Relaxed surfaces of SiSe2 (Fdd2)

Miller indices refer to the conventional cell with roughly a = 12.1 Å, b = 23.2 Å, c = 7.2 Å. A slab's termination, or an adsorbate's site, needn't be the most stable one. Unless it was free, the lattice is the bulk crystal's, which may come from another functional.

A (100) slab (24 Se and 12 Si atoms), relaxed in r2SCAN+D4 with the first 18 atoms held:
36
Lattice="7.187 0 0 -3.5935 11.5542 0 0 0 27.7024" pbc="T T F"
Si -0.074 8.395 10.882
Se 2.466 0.515 11.268
Se -0.425 2.811 11.588
Se 3.215 4.086 11.734
Si 1.793 5.777 12.348
Se 3.215 7.468 12.962
Se -0.425 8.743 13.108
Se 2.466 11.039 13.428
Si -0.074 3.159 13.815
Si 1.723 8.937 13.888
Se 0.669 5.262 14.274
Se 4.965 2.966 14.594
Se 1.418 1.691 14.74
Si 7.183 0 15.354
Se -2.175 9.864 15.968
Se 1.371 8.588 16.114
Se 4.263 6.292 16.434
Si 5.316 2.618 16.821
Se -0.479 7.27 6.681
Se -2.094 10.715 7.405
Si -1.045 8.731 8.063
Se 2.083 2.441 8.529
Si 2.533 0.227 9.058
Se 0.792 9.978 9.302
Se -2.172 8.245 10.054
Se 0.892 6.391 10.355
Si 1.747 2.606 10.807
Si 3.544 8.383 16.895
Se 6.282 0.614 17.348
Se 3.218 2.468 17.648
Se -1.004 4.201 18.4
Si 4.33 6.004 18.644
Se 3.88 8.218 19.173
Si 4.345 2.954 19.639
Se 3.296 4.937 20.297
Se 4.911 1.493 21.021

A (100) slab with CO added as an adsorbate (1 C, 1 O, 24 Se and 12 Si atoms), relaxed in r2SCAN+D4 with the first 19 atoms held:
38
Lattice="7.187 0 0 -3.5935 11.5542 0 0 0 27.7024" pbc="T T F"
Se -0.479 7.27 5.431
Se -2.094 10.715 6.155
Si -1.045 8.731 6.813
Se 2.083 2.441 7.279
Si 2.533 0.227 7.808
Se 0.792 9.978 8.052
Se -2.172 8.245 8.804
Se 0.892 6.391 9.105
Si 1.747 2.606 9.557
Si -0.074 8.395 9.632
Se 2.466 0.515 10.018
Se -0.425 2.811 10.338
Se 3.215 4.086 10.484
Si 1.793 5.777 11.098
Se 3.215 7.468 11.712
Se -0.425 8.743 11.858
Se 2.466 11.039 12.178
Si -0.074 3.159 12.565
Si 1.723 8.937 12.638
Se 0.527 5.31 12.96
Se 1.534 1.677 13.26
Se 5.013 2.865 13.428
Si -3.419 11.53 13.998
Se 4.077 6.024 14.579
Se -2.033 9.815 14.625
Se 1.517 8.693 14.927
Si 3.717 8.156 15.334
Si 5.216 2.357 15.642
Se 6.586 0.59 16.065
Se 3.139 1.807 16.294
Si 4.163 5.636 16.83
Se 5.894 4.044 17.128
Se 4.302 7.819 17.518
Se 2.549 4.846 18.203
Si 3.615 2.819 18.319
Se 3.929 1.781 20.091
O 3.076 4.764 22.818
C 3.593 3.887 23.303

A (100) slab (24 Se and 12 Si atoms), relaxed in r2SCAN+D4 with the first 19 atoms held:
36
Lattice="7.187 0 0 -3.5935 11.5542 0 0 0 27.7024" pbc="T T F"
Se -0.479 7.27 5.431
Se -2.094 10.715 6.155
Si -1.045 8.731 6.813
Se 2.083 2.441 7.279
Si 2.533 0.227 7.808
Se 0.792 9.978 8.052
Se -2.172 8.245 8.804
Se 0.892 6.391 9.105
Si 1.747 2.606 9.557
Si -0.074 8.395 9.632
Se 2.466 0.515 10.018
Se -0.425 2.811 10.338
Se 3.215 4.086 10.484
Si 1.793 5.777 11.098
Se 3.215 7.468 11.712
Se -0.425 8.743 11.858
Se 2.466 11.039 12.178
Si -0.074 3.159 12.565
Si 1.723 8.937 12.638
Se 0.527 5.31 12.96
Se 1.534 1.677 13.26
Se 5.013 2.865 13.428
Si -3.419 11.53 13.998
Se 4.077 6.024 14.579
Se -2.033 9.815 14.625
Se 1.517 8.693 14.927
Si 3.717 8.156 15.334
Si 5.216 2.357 15.642
Se 6.586 0.59 16.065
Se 3.139 1.807 16.294
Si 4.163 5.636 16.83
Se 5.894 4.044 17.128
Se 4.302 7.819 17.518
Se 2.549 4.846 18.203
Si 3.615 2.819 18.319
Se 3.929 1.781 20.091
